Relaxed structures: Ca0.5Pb0.5Zr0.75Sn0.25O3/BaZrO3 on BaSnO3(001)

Each layer is strained to the substrate's lattice, and an alloy is one ordered cell. In a superlattice, the layers' middles were held while the interfaces relaxed.

Bulk Ca0.5Pb0.5Zr0.75Sn0.25O3, strained in its (001) plane, started from a⁻a⁻c⁻ tilts (Ca0.5Pb0.5Zr0.75Sn0.25O3), relaxed in r2SCAN:
{"group": "P-1", "cell": {"a": 5.842, "b": 5.842, "c": 8.015, "alpha": 90.08, "beta": 90.15, "gamma": 90.0}, "sites": [["Ca", "2i", 0.0398, 0.4915, 0.2525], ["O", "2i", 0.0023, 0.1003, 0.7495], ["O", "2i", 0.2091, 0.7079, 0.9484], ["O", "2i", 0.2149, 0.7106, 0.5515], ["O", "2i", 0.2758, 0.2268, 0.4535], ["O", "2i", 0.2805, 0.2196, 0.0454], ["O", "2i", 0.4597, 0.5773, 0.2526], ["Pb", "2i", 0.4813, 0.9813, 0.7485], ["Sn", "1h", 0.5, 0.5, 0.5], ["Zr", "1a", 0, 0, 0], ["Zr", "1b", 0, 0, 0.5], ["Zr", "1e", 0.5, 0.5, 0]]}

A superlattice of the two layers (11 Ba, 7 Ca, 72 O, 6 Pb, 3 Sn and 21 Zr atoms), relaxed in r2SCAN:
120
Lattice="5.842 0 0 0 5.842 0 0.036 0.0653 49.4461" pbc="T T T"
Zr 5.815 0.031 -0.004
Zr 2.958 2.976 0.005
O 4.198 1.299 0.238
O 4.601 4.198 0.226
Ba 2.924 0.003 2.149
O 2.752 2.964 2.123
O 0.16 5.841 2.13
Ba 5.836 2.9 2.169
O 4.492 1.572 4.191
O 4.26 4.495 4.204
O 1.589 1.326 4.319
Zr 2.906 2.921 4.257
O 1.322 4.243 4.342
Zr 0.01 5.835 4.254
O 2.956 2.92 6.382
Ba 5.835 2.912 6.384
Ba 2.924 5.836 6.38
O 5.805 5.85 6.383
O 4.226 1.304 8.507
O 1.305 1.616 8.509
Zr 2.921 2.92 8.508
O 4.537 4.225 8.507
O 1.616 4.537 8.509
Zr 5.842 5.841 8.508
O 2.923 2.92 10.634
Ba 5.843 2.92 10.634
Ba 2.92 5.841 10.634
O 5.84 5.841 10.634
O 1.616 1.304 12.76
O 4.537 1.615 12.762
Zr 2.921 2.92 12.761
O 1.305 4.225 12.76
O 4.226 4.536 12.762
Zr 5.842 5.841 12.761
O 2.919 2.92 14.888
Ba 5.841 2.92 14.888
Ba 2.922 5.841 14.888
O 5.844 5.841 14.888
O 4.24 1.319 17.035
O 1.309 1.608 16.995
Zr 2.914 2.919 17.012
O 4.519 4.24 17.029
O 1.608 4.529 16.985
Zr 5.846 5.84 17.014
O 2.846 2.914 19.144
Ba 5.845 2.931 19.095
O 0.053 5.81 19.145
Ba 2.923 5.84 19.159
O 4.593 1.661 21.07
Zr 2.934 2.914 21.268
O 1.257 4.169 21.305
O 4.134 4.595 21.305
Zr 5.835 5.848 21.274
O 1.689 1.199 21.448
O 5.469 0.08 23.348
Ca 3.064 0.178 23.328
O 3.155 2.65 23.345
Ba 5.847 2.947 23.303
O 1.804 4.69 24.949
O 1.234 1.718 25.265
Zr 2.923 2.913 25.401
Zr 0.081 5.844 25.4
O 4.651 4.147 25.614
O 4.132 1.187 25.707
Pb 5.804 2.893 27.394
O 2.516 3.224 27.423
Ca 2.98 5.649 27.404
O 0.573 5.742 27.413
O 4.152 1.271 28.984
O 4.518 4.263 29.054
Sn 2.944 2.951 29.411
Zr 5.837 5.875 29.413
O 1.34 1.632 29.738
O 1.685 4.595 29.848
Ca 2.881 0.253 31.388
O 3.381 2.698 31.392
Pb 0.136 3.073 31.39
O 5.267 5.842 31.409
O 1.72 4.644 33.002
O 1.296 1.662 33.051
Zr 2.935 2.945 33.415
Zr 5.856 5.866 33.415
O 4.149 1.246 33.828
O 4.574 4.228 33.78
Pb 5.749 2.842 35.431
O 2.486 3.186 35.44
Ca 2.988 5.639 35.438
O 0.602 5.885 35.423
O 4.17 1.289 37.009
O 4.536 4.264 37.05
Sn 2.94 2.955 37.423
Zr 5.861 5.876 37.423
O 1.345 1.647 37.796
O 1.71 4.622 37.836
Ca 2.893 0.272 39.408
O 3.395 2.725 39.406
Pb 0.131 3.069 39.415
O 5.278 5.868 39.423
O 1.727 4.664 41.008
O 1.315 1.682 41.063
Zr 2.946 2.971 41.429
Zr 5.871 5.889 41.427
O 4.58 4.263 41.8
O 4.17 1.281 41.851
O 0.627 0.07 43.433
Pb 5.753 2.863 43.453
O 2.502 3.224 43.455
Ca 3.012 5.671 43.461
O 4.184 1.316 45.039
O 4.571 4.282 45.086
Zr 0.061 0.064 45.43
Sn 2.944 2.993 45.434
O 1.353 1.691 45.806
O 1.752 4.679 45.858
Ca 2.951 0.325 47.43
O 3.382 2.768 47.413
O 5.341 5.902 47.43
Pb 0.089 3.092 47.477
O 1.752 4.722 49.164
O 1.33 1.732 49.258
